Relaxed surfaces of Ba2Pa2O7 (Fd-3m)

Miller indices refer to the conventional cell with roughly a = 11.5 Å. A slab's termination, or an adsorbate's site, needn't be the most stable one. Unless it was free, the lattice is the bulk crystal's, which may come from another functional.

A (100) slab with Ba4O4 beyond the crystal's formula (Ba20O60Pa16), relaxed in r2SCAN:
96
Lattice="11.6026 0 0 0 11.6026 0 0 0 30.3033" pbc="T T F"
Ba 0.121 3.078 8.183
Ba 8.581 11.426 8.183
O 10.152 1.45 8.967
O 6.919 1.163 9.444
O 1.783 1.738 9.444
O 10.284 4.926 9.497
O 10.02 9.577 9.497
O 4.29 3.855 9.62
O 4.412 10.648 9.62
O 1.378 4.502 10.014
O 7.324 10.002 10.014
Pa 2.935 2.907 10.708
Pa 5.767 11.596 10.708
Ba 0.057 0.109 10.772
Ba 8.645 2.791 10.772
Ba 5.587 5.661 10.882
Pa 11.519 5.717 10.865
Ba 3.115 8.843 10.882
Pa 8.785 8.786 10.865
O 4.351 1.45 11.625
O 10.152 7.252 11.608
O 7.175 4.417 12.023
O 1.527 10.086 12.023
O 1.425 6.583 12.183
O 7.277 7.92 12.183
O 7.282 0.765 12.308
O 1.42 2.136 12.308
O 10.747 4.341 12.33
O 3.7 4.417 12.344
O 5.002 10.086 12.344
O 9.558 10.162 12.33
O 10.152 1.45 12.845
O 4.351 7.252 12.842
Ba 2.928 0.039 13.665
Pa 8.689 0.021 13.706
Pa 0.013 2.88 13.706
Ba 5.774 2.862 13.665
Pa 2.885 5.802 13.703
Ba 8.686 5.785 13.703
Ba 0.016 8.718 13.703
Pa 5.817 8.701 13.703
O 1.439 4.372 14.514
O 7.263 10.131 14.514
O 0.813 1.45 15.152
O 4.351 1.45 15.152
O 7.889 1.45 15.152
O 10.152 3.632 15.152
O 4.351 5.069 15.152
O 2.099 7.252 15.152
O 6.603 7.252 15.152
O 10.152 7.252 15.152
O 4.351 9.434 15.152
O 10.152 10.872 15.152
O 7.263 4.372 15.789
O 1.439 10.131 15.789
Pa 0.013 0.021 16.597
Ba 5.774 0.039 16.639
Ba 2.928 2.862 16.639
Pa 8.689 2.88 16.597
Ba 0.016 5.785 16.601
Pa 5.817 5.802 16.6
Pa 2.885 8.701 16.6
Ba 8.686 8.718 16.601
O 10.152 1.45 17.458
O 4.351 7.252 17.462
O 1.42 0.765 17.995
O 7.282 2.136 17.995
O 9.558 4.341 17.973
O 5.002 4.417 17.959
O 3.7 10.086 17.959
O 10.747 10.162 17.973
O 7.277 6.583 18.12
O 1.425 7.92 18.12
O 1.527 4.417 18.28
O 7.175 10.086 18.28
O 4.351 1.45 18.678
O 10.152 7.252 18.695
Ba 3.115 5.661 19.421
Pa 8.785 5.717 19.438
Ba 5.587 8.843 19.421
Pa 11.519 8.786 19.438
Ba 8.645 0.109 19.532
Ba 0.057 2.791 19.532
Pa 5.767 2.907 19.595
Pa 2.935 11.596 19.595
O 7.324 4.502 20.289
O 1.378 10.002 20.289
O 4.412 3.855 20.684
O 4.29 10.648 20.684
O 10.02 4.926 20.807
O 10.284 9.577 20.807
O 1.783 1.163 20.859
O 6.919 1.738 20.859
O 10.152 1.45 21.336
Ba 8.581 3.078 22.121
Ba 0.121 11.426 22.121

A (100) slab with Ba4O2 beyond the crystal's formula (Ba20O58Pa16, net moment 4 μB), relaxed in r2SCAN:
94
Lattice="11.6026 0 0 0 11.6026 0 0 0 30.3033" pbc="T T F"
Ba 0.13 3.075 8.176
Ba 8.546 11.451 8.171
O 10.125 1.448 8.967
O 1.817 1.682 9.445
O 6.846 1.2 9.518
O 10.282 4.821 9.515
O 9.921 9.711 9.516
O 4.297 3.798 9.635
O 1.382 4.452 10.033
O 7.178 10.079 10.029
Pa 2.91 2.907 10.714
Pa 5.876 0.047 10.848
Ba 0.01 0.095 10.758
Ba 8.702 2.867 10.78
Ba 5.594 5.647 10.847
Pa 11.509 5.716 10.844
Pa 8.738 8.801 10.857
Ba 2.937 8.63 10.954
O 4.362 1.358 11.59
O 10.129 7.266 11.57
O 7.163 4.407 12.038
O 1.528 10.063 12.004
O 1.45 6.616 12.197
O 7.262 7.92 12.198
O 4.974 10.111 12.183
O 7.249 0.826 12.337
O 1.419 2.119 12.307
O 10.737 4.347 12.336
O 9.528 10.161 12.336
O 3.693 4.397 12.351
O 4.328 7.266 12.833
O 10.145 1.439 12.851
Ba 2.912 0.026 13.669
Pa 8.702 0.009 13.731
Pa 0.007 2.884 13.702
Ba 5.778 2.902 13.703
Pa 2.877 5.795 13.713
Ba 8.678 5.798 13.686
Pa 5.803 8.705 13.689
Ba 11.595 8.697 13.706
O 1.436 4.357 14.533
O 7.248 10.145 14.507
O 0.802 1.429 15.133
O 6.597 7.248 15.145
O 4.351 1.432 15.152
O 7.9 1.429 15.17
O 10.152 3.627 15.152
O 4.351 5.044 15.152
O 2.105 7.248 15.159
O 10.152 7.245 15.152
O 4.351 9.473 15.152
O 10.152 10.808 15.152
O 7.266 4.357 15.77
O 1.454 10.145 15.796
Pa 0 0.009 16.572
Ba 5.79 0.026 16.634
Ba 2.924 2.902 16.6
Pa 8.695 2.884 16.601
Ba 0.024 5.798 16.617
Pa 5.825 5.795 16.59
Pa 2.899 8.705 16.614
Ba 8.709 8.697 16.598
O 10.16 1.439 17.452
O 4.374 7.266 17.471
O 1.453 0.826 17.966
O 7.283 2.119 17.996
O 9.568 4.347 17.967
O 5.008 4.397 17.953
O 10.776 10.161 17.968
O 7.252 6.616 18.106
O 1.44 7.92 18.105
O 3.728 10.111 18.121
O 1.539 4.407 18.265
O 7.174 10.063 18.3
O 4.34 1.358 18.713
O 10.175 7.266 18.733
Ba 5.765 8.63 19.349
Pa 11.567 8.801 19.447
Pa 2.826 0.047 19.456
Ba 8.692 0.095 19.545
Ba 0 2.867 19.523
Ba 3.108 5.647 19.457
Pa 8.795 5.716 19.46
Pa 5.792 2.907 19.589
O 7.32 4.452 20.271
O 1.524 10.079 20.274
O 4.405 3.798 20.669
O 1.856 1.2 20.785
O 10.023 4.821 20.789
O 10.383 9.711 20.788
O 6.885 1.682 20.858
O 10.179 1.448 21.336
Ba 8.572 3.075 22.127
Ba 0.156 11.451 22.132

A (100) slab with Pa4O8 beyond the crystal's formula (Ba12O50Pa16), relaxed in r2SCAN:
78
Lattice="11.6026 0 0 0 11.6026 0 0 0 27.4026" pbc="T T F"
O 6.762 1.354 8.268
O 4.148 3.987 8.287
O 7.881 7.187 8.305
O 1.177 4.288 8.614
O 7.243 10.078 8.788
Pa 5.91 0.054 9.401
Ba 5.758 5.82 9.4
Pa 8.607 8.575 9.419
Ba 8.666 2.71 9.484
Pa 2.908 3.107 9.455
Pa 0.129 5.698 9.674
O 4.26 1.389 10.036
O 10.267 7.184 10.188
O 7.257 4.296 10.604
O 10.625 4.293 10.801
O 7.287 0.845 10.942
O 1.574 2.145 10.875
O 1.481 6.767 10.853
O 7.249 7.821 10.944
O 9.409 9.973 10.863
O 5.095 10.289 10.853
O 3.818 4.352 10.999
O 10.126 1.484 11.558
O 4.43 7.163 11.576
Ba 2.965 0.074 12.194
Pa 0.065 2.915 12.257
Ba 5.829 2.923 12.287
Pa 2.87 5.783 12.299
Ba 8.655 5.769 12.26
Pa 5.778 8.706 12.261
Ba 11.559 8.679 12.26
Pa 8.743 11.571 12.283
O 7.257 10.155 13.112
O 1.43 4.351 13.247
O 4.308 9.531 13.608
O 0.838 1.45 13.701
O 4.234 1.45 13.701
O 7.95 1.45 13.701
O 10.193 3.737 13.718
O 2.045 7.252 13.701
O 6.587 7.252 13.701
O 10.269 7.252 13.701
O 10.193 10.766 13.684
O 4.308 4.972 13.795
O 1.43 10.152 14.156
O 7.257 4.348 14.29
Pa 8.743 2.933 15.12
Pa 5.778 5.798 15.142
Ba 11.559 5.824 15.143
Pa 2.87 8.72 15.103
Ba 8.655 8.734 15.143
Pa 0.065 11.588 15.146
Ba 5.829 11.58 15.116
Ba 2.965 2.827 15.209
O 10.126 1.417 15.845
O 4.43 7.34 15.826
O 3.818 10.151 16.403
O 1.574 0.756 16.527
O 7.287 2.055 16.461
O 9.409 4.53 16.54
O 7.249 6.682 16.459
O 1.481 7.736 16.55
O 5.095 4.214 16.55
O 10.625 10.21 16.601
O 7.257 10.207 16.798
O 10.267 7.319 17.215
O 4.26 1.512 17.367
Pa 0.129 8.806 17.729
Ba 8.666 0.191 17.919
Pa 2.908 11.396 17.947
Pa 5.91 2.846 18.001
Pa 8.607 5.929 17.984
Ba 5.758 8.684 18.002
O 7.243 4.425 18.614
O 1.177 10.215 18.788
O 6.762 1.546 19.135
O 7.881 7.316 19.098
O 4.148 10.516 19.116

A (100) slab with Ba4 beyond the crystal's formula (Ba20O56Pa16, net moment 8 μB), relaxed in r2SCAN:
92
Lattice="11.6026 0 0 0 11.6026 0 0 0 30.3033" pbc="T T F"
Ba 0.156 3.057 8.166
Ba 8.546 11.446 8.166
O 10.152 1.45 8.965
O 6.839 1.232 9.505
O 1.863 1.668 9.505
O 10.37 4.764 9.505
O 9.934 9.74 9.505
O 1.512 4.413 10.022
O 7.19 10.09 10.022
Pa 5.894 0.049 10.843
Ba 11.566 0.036 10.776
Pa 2.808 2.851 10.843
Ba 8.738 2.864 10.776
Pa 11.553 5.709 10.843
Pa 8.751 8.794 10.843
Ba 5.752 5.851 10.943
Ba 2.95 8.653 10.943
O 4.351 1.45 11.55
O 10.152 7.252 11.55
O 7.17 4.433 12.012
O 1.532 10.07 12.012
O 3.723 4.364 12.19
O 1.464 6.624 12.19
O 7.238 7.88 12.19
O 4.979 10.139 12.19
O 7.257 0.841 12.324
O 1.445 2.06 12.324
O 10.762 4.346 12.324
O 9.543 10.157 12.324
O 10.152 1.45 12.846
O 4.351 7.252 12.818
Pa 8.71 0.008 13.729
Ba 5.793 2.902 13.701
Pa 11.594 2.892 13.729
Pa 2.89 5.791 13.702
Ba 8.7 5.81 13.701
Ba 0.002 8.693 13.701
Pa 5.812 8.713 13.702
Ba 2.909 11.601 13.701
O 1.448 4.349 14.525
O 7.254 10.155 14.525
O 0.803 1.45 15.152
O 4.351 1.45 15.152
O 7.899 1.45 15.152
O 10.152 3.704 15.152
O 4.351 5.003 15.152
O 2.103 7.252 15.152
O 6.599 7.252 15.152
O 10.152 7.252 15.152
O 4.351 9.5 15.152
O 10.152 10.799 15.152
O 7.254 4.349 15.779
O 1.448 10.155 15.779
Pa 11.594 0.008 16.574
Ba 2.909 2.902 16.602
Pa 8.71 2.892 16.574
Ba 0.002 5.81 16.602
Pa 5.812 5.791 16.601
Pa 2.89 8.713 16.601
Ba 8.7 8.693 16.602
Ba 5.793 11.601 16.602
O 10.152 1.45 17.457
O 4.351 7.252 17.485
O 1.445 0.841 17.979
O 7.257 2.06 17.979
O 9.543 4.346 17.979
O 10.762 10.157 17.979
O 4.979 4.364 18.113
O 7.238 6.624 18.113
O 1.464 7.88 18.113
O 3.723 10.139 18.113
O 1.532 4.433 18.291
O 7.17 10.07 18.291
O 4.351 1.45 18.753
O 10.152 7.252 18.753
Ba 2.95 5.851 19.36
Ba 5.752 8.653 19.36
Pa 2.808 0.049 19.46
Ba 8.738 0.036 19.528
Pa 5.894 2.851 19.46
Ba 11.566 2.864 19.528
Pa 8.751 5.709 19.46
Pa 11.553 8.794 19.46
O 7.19 4.413 20.282
O 1.512 10.09 20.282
O 1.863 1.232 20.799
O 6.839 1.668 20.799
O 9.934 4.764 20.799
O 10.37 9.74 20.799
O 10.152 1.45 21.339
Ba 8.546 3.057 22.137
Ba 0.156 11.446 22.137

A (100) slab with O6 beyond the crystal's formula (Ba16O62Pa16), relaxed in r2SCAN:
94
Lattice="11.6026 0 0 0 11.6026 0 0 0 28.7637" pbc="T T F"
O 8.316 11.275 8.607
O 8.022 0.998 8.679
O 9.638 10.964 8.687
O 4.191 9.67 8.914
O 0.935 1.364 8.957
O 10.061 3.897 8.967
O 2.175 6.985 9.046
O 6.744 7.207 8.954
O 7.106 4.275 9.486
O 1.203 10.018 9.472
Pa 2.86 8.639 9.945
Pa 0.003 0.039 10.04
Pa 8.748 2.972 10.036
Ba 0.002 5.785 10.031
Ba 2.755 2.706 10.128
Pa 5.853 5.897 10.071
Ba 8.617 8.582 10.061
Ba 5.626 11.457 10.061
O 10.142 1.477 10.895
O 4.429 7.243 10.948
O 1.428 4.281 11.303
O 7.185 10.095 11.288
O 4.931 4.35 11.44
O 7.26 2.107 11.473
O 10.733 10.189 11.5
O 1.448 0.824 11.617
O 9.493 4.348 11.64
O 7.253 6.62 11.608
O 1.432 7.89 11.587
O 3.635 10.16 11.578
O 4.341 1.438 12.027
O 10.135 7.265 12.031
Ba 8.691 0.006 12.862
Pa 5.786 2.907 12.873
Ba 11.584 2.885 12.949
Ba 2.9 5.796 12.86
Ba 5.774 8.678 12.932
Pa 11.59 8.72 12.899
Pa 8.7 5.798 12.97
Pa 2.882 11.572 12.969
O 7.21 4.334 13.734
O 1.412 10.151 13.786
O 6.535 1.427 14.302
O 0.742 7.233 14.344
O 10.152 1.413 14.382
O 4.351 3.625 14.382
O 10.152 4.989 14.382
O 4.351 7.222 14.382
O 7.96 7.233 14.419
O 10.152 9.449 14.382
O 4.351 10.767 14.382
O 2.167 1.427 14.462
O 1.492 4.334 15.029
O 7.29 10.151 14.978
Ba 8.72 2.885 15.815
Pa 0.002 5.798 15.794
Ba 2.928 8.678 15.831
Pa 5.82 11.572 15.795
Ba 0.011 0.006 15.902
Pa 2.916 2.907 15.891
Ba 5.802 5.796 15.904
Pa 8.715 8.72 15.865
O 4.361 1.438 16.737
O 10.17 7.265 16.733
O 7.254 0.824 17.146
O 10.812 4.348 17.124
O 1.449 6.62 17.156
O 7.27 7.89 17.176
O 5.067 10.16 17.186
O 1.442 2.107 17.291
O 3.771 4.35 17.324
O 9.571 10.189 17.264
O 7.274 4.281 17.46
O 1.517 10.095 17.476
O 4.273 7.243 17.815
O 10.162 1.477 17.869
Ba 5.947 2.706 18.636
Pa 8.699 0.039 18.724
Pa 11.556 2.972 18.728
Ba 8.7 5.785 18.733
Pa 2.849 5.897 18.692
Ba 0.085 8.582 18.702
Ba 3.076 11.457 18.703
Pa 5.842 8.639 18.819
O 1.596 4.275 19.278
O 7.499 10.018 19.292
O 6.527 6.985 19.717
O 7.767 1.364 19.806
O 10.243 3.897 19.797
O 1.958 7.207 19.809
O 4.511 9.67 19.85
O 0.679 0.998 20.085
O 10.667 10.964 20.076
O 0.386 11.275 20.157

A (100) slab with O6 beyond the crystal's formula (Ba16O62Pa16), relaxed in r2SCAN:
94
Lattice="11.6026 0 0 0 11.6026 0 0 0 28.7637" pbc="T T F"
O 8.324 11.291 8.489
O 8.017 1 8.691
O 9.631 10.962 8.69
O 4.196 9.67 8.915
O 0.932 1.361 8.955
O 10.07 3.888 8.969
O 2.17 6.99 9.047
O 6.748 7.206 8.953
O 7.113 4.274 9.487
O 1.207 10.02 9.483
Pa 2.864 8.641 9.949
Pa -0.001 0.04 10.042
Pa 8.752 2.968 10.038
Ba -0.001 5.787 10.029
Ba 2.754 2.697 10.123
Pa 5.859 5.896 10.071
Ba 8.622 8.593 10.056
Ba 5.641 11.46 10.058
O 10.149 1.481 10.907
O 4.432 7.244 10.946
O 1.432 4.281 11.306
O 7.199 10.104 11.286
O 4.933 4.35 11.436
O 7.263 2.108 11.477
O 10.734 10.189 11.505
O 1.45 0.826 11.62
O 9.496 4.349 11.64
O 7.254 6.623 11.609
O 1.439 7.89 11.591
O 3.642 10.155 11.582
O 4.343 1.438 12.023
O 10.139 7.264 12.027
Ba 8.687 0.001 12.859
Pa 5.786 2.908 12.873
Ba 11.587 2.887 12.948
Ba 2.902 5.796 12.857
Ba 5.775 8.679 12.931
Pa 11.591 8.719 12.899
Pa 8.702 5.798 12.968
Pa 2.884 11.572 12.968
O 7.212 4.332 13.734
O 1.414 10.151 13.785
O 6.533 1.427 14.303
O 0.741 7.233 14.345
O 10.152 1.402 14.382
O 4.351 3.624 14.382
O 10.152 4.987 14.382
O 4.351 7.188 14.382
O 7.961 7.233 14.418
O 10.152 9.446 14.382
O 4.351 10.766 14.382
O 2.169 1.427 14.461
O 1.49 4.332 15.03
O 7.288 10.151 14.978
Ba 8.718 2.887 15.816
Pa 0 5.798 15.796
Ba 2.927 8.679 15.833
Pa 5.818 11.572 15.796
Ba 0.015 0.001 15.904
Pa 2.916 2.908 15.891
Ba 5.8 5.796 15.907
Pa 8.714 8.719 15.864
O 4.359 1.438 16.741
O 10.166 7.264 16.737
O 7.252 0.826 17.144
O 10.808 4.349 17.124
O 1.448 6.623 17.155
O 7.263 7.89 17.173
O 5.06 10.155 17.181
O 1.439 2.108 17.286
O 3.769 4.35 17.327
O 9.571 10.189 17.259
O 7.27 4.281 17.458
O 1.503 10.104 17.478
O 4.27 7.244 17.817
O 10.156 1.481 17.857
Ba 5.948 2.697 18.641
Pa 8.703 0.04 18.722
Pa 11.552 2.968 18.726
Ba 8.703 5.787 18.734
Pa 2.843 5.896 18.693
Ba 0.08 8.593 18.707
Ba 3.061 11.46 18.706
Pa 5.838 8.641 18.815
O 1.589 4.274 19.276
O 7.495 10.02 19.281
O 6.532 6.99 19.716
O 7.77 1.361 19.809
O 10.235 3.888 19.795
O 1.954 7.206 19.81
O 4.506 9.67 19.849
O 0.685 1 20.072
O 10.673 10.962 20.074
O 0.378 11.291 20.275

A (100) slab with O6 beyond the crystal's formula (Ba16O62Pa16, net moment 4 μB), relaxed in r2SCAN:
94
Lattice="11.6026 0 0 0 11.6026 0 0 0 28.7637" pbc="T T F"
O 8.355 11.325 8.296
O 8.005 0.974 8.636
O 9.602 10.953 8.629
O 6.737 7.202 8.948
O 4.199 9.656 8.907
O 0.94 1.364 8.956
O 10.081 3.888 8.97
O 2.162 6.993 9.038
O 7.121 4.281 9.488
O 1.211 10.022 9.491
Pa 0.016 0.046 10.049
Pa 8.762 2.984 10.046
Ba 11.599 5.788 10.034
Pa 2.862 8.639 9.955
Ba 2.756 2.699 10.126
Pa 5.855 5.895 10.07
Ba 8.612 8.579 10.063
Ba 5.628 11.454 10.069
O 10.15 1.48 10.903
O 4.43 7.247 10.95
O 7.206 10.111 11.244
O 1.44 4.289 11.319
O 4.931 4.347 11.432
O 7.26 2.108 11.46
O 10.731 10.191 11.5
O 1.452 0.831 11.628
O 9.504 4.356 11.642
O 7.254 6.625 11.607
O 1.44 7.89 11.594
O 3.643 10.153 11.585
O 4.342 1.436 12.026
O 10.136 7.265 12.031
Ba 8.683 0 12.849
Pa 5.786 2.907 12.869
Ba 2.898 5.802 12.853
Ba 5.786 8.683 12.923
Pa 11.588 8.723 12.897
Ba 11.59 2.879 12.955
Pa 8.7 5.802 12.971
Pa 2.886 11.571 12.972
O 7.214 4.33 13.728
O 1.416 10.15 13.785
O 6.533 1.42 14.293
O 0.744 7.241 14.346
O 10.152 1.434 14.382
O 4.351 3.606 14.382
O 10.152 4.997 14.382
O 4.351 7.118 14.382
O 7.958 7.241 14.417
O 10.152 9.45 14.382
O 4.351 10.753 14.382
O 2.169 1.42 14.47
O 1.488 4.33 15.036
O 7.286 10.15 14.979
Ba 8.715 2.879 15.808
Pa 0.002 5.802 15.792
Ba 2.916 8.683 15.841
Pa 5.816 11.571 15.791
Ba 0.019 0 15.915
Pa 2.916 2.907 15.895
Ba 5.804 5.802 15.911
Pa 8.717 8.723 15.867
O 4.36 1.436 16.738
O 10.168 7.265 16.733
O 7.25 0.831 17.136
O 10.8 4.356 17.122
O 1.448 6.625 17.157
O 7.262 7.89 17.17
O 5.059 10.153 17.178
O 1.442 2.108 17.303
O 3.771 4.347 17.331
O 9.573 10.191 17.264
O 7.262 4.289 17.445
O 1.496 10.111 17.519
O 4.272 7.247 17.813
O 10.155 1.48 17.86
Ba 5.946 2.699 18.638
Pa 8.686 0.046 18.715
Pa 11.543 2.984 18.718
Ba 8.705 5.788 18.73
Pa 2.847 5.895 18.693
Ba 0.09 8.579 18.701
Ba 3.074 11.454 18.695
Pa 5.84 8.639 18.808
O 1.581 4.281 19.275
O 7.491 10.022 19.273
O 6.54 6.993 19.726
O 7.762 1.364 19.808
O 10.224 3.888 19.794
O 1.965 7.202 19.816
O 4.503 9.656 19.856
O 0.697 0.974 20.128
O 10.703 10.953 20.135
O 0.347 11.325 20.467

A (100) slab with Pa4O6 beyond the crystal's formula (Ba16O62Pa20, net moment 4 μB), relaxed in r2SCAN:
98
Lattice="11.6026 0 0 0 11.6026 0 0 0 30.3033" pbc="T T F"
O 3.757 4.375 8.271
O 4.944 10.126 8.268
O 10.152 1.452 8.554
O 4.351 7.25 8.779
Pa 2.988 5.726 9.416
Pa 5.713 8.776 9.414
Ba 5.753 3.077 9.484
Ba 2.951 11.429 9.482
Pa 8.84 0.105 9.604
Pa 11.464 2.797 9.606
O 1.293 4.35 10.045
O 7.411 10.151 10.038
O 4.351 1.452 10.557
O 0.952 1.403 10.77
O 7.75 1.497 10.773
O 2.189 7.091 10.848
O 6.512 7.412 10.849
O 10.152 3.818 10.877
O 4.348 4.922 10.934
O 4.353 9.582 10.931
O 10.154 10.685 10.872
O 1.546 10.223 11.546
O 7.156 4.28 11.553
Ba 0.036 5.784 12.245
Ba 8.666 8.716 12.238
Pa 0.001 0.003 12.267
Ba 5.781 0.037 12.288
Ba 2.923 2.866 12.291
Pa 8.703 2.895 12.27
Pa 5.809 5.827 12.293
Pa 2.892 8.679 12.29
O 10.155 1.448 13.112
O 4.348 7.253 13.116
O 1.381 4.403 13.58
O 7.322 10.099 13.567
O 1.442 0.818 13.706
O 7.269 2.08 13.718
O 9.489 4.347 13.712
O 7.266 6.629 13.696
O 1.426 7.877 13.685
O 10.808 10.149 13.704
O 5.009 4.381 13.76
O 3.7 10.129 13.753
O 4.36 1.456 14.327
O 10.144 7.246 14.28
Pa 11.584 8.691 15.142
Pa 2.901 0 15.152
Ba 8.702 0 15.152
Pa 5.82 2.912 15.161
Ba 11.592 2.894 15.151
Ba 2.901 5.801 15.152
Pa 8.702 5.801 15.152
Ba 5.812 8.709 15.152
O 7.26 4.357 16.024
O 1.442 10.147 15.976
O 0.792 7.222 16.543
O 2.102 1.474 16.551
O 6.595 1.454 16.6
O 4.375 3.725 16.618
O 10.138 4.974 16.607
O 7.915 7.255 16.592
O 10.135 9.523 16.586
O 4.359 10.785 16.597
O 10.082 1.504 16.736
O 4.42 7.2 16.723
O 1.453 4.35 17.187
O 7.249 10.154 17.192
Pa 2.91 2.924 18.014
Pa 11.595 5.776 18.01
Ba 2.879 8.737 18.012
Pa 8.701 8.707 18.033
Ba 0.02 11.565 18.015
Pa 5.801 11.599 18.036
Ba 8.738 2.887 18.066
Ba 5.765 5.819 18.058
O 4.255 1.38 18.758
O 10.248 7.323 18.75
O 7.25 0.917 19.431
O 1.449 2.021 19.372
O 1.453 6.681 19.369
O 7.252 7.784 19.426
O 10.892 4.191 19.454
O 3.612 4.512 19.455
O 9.653 10.106 19.531
O 4.85 10.199 19.533
O 1.45 10.151 19.746
O 9.993 1.451 20.266
O 4.509 7.252 20.259
Pa 5.94 8.806 20.698
Pa 8.564 11.497 20.7
Ba 2.85 0.174 20.822
Ba 0.048 8.525 20.819
Pa 0.089 2.826 20.889
Pa 2.813 5.877 20.888
O 1.45 4.352 21.524
O 7.252 10.151 21.749
O 0.857 1.477 22.035
O 2.044 7.228 22.032
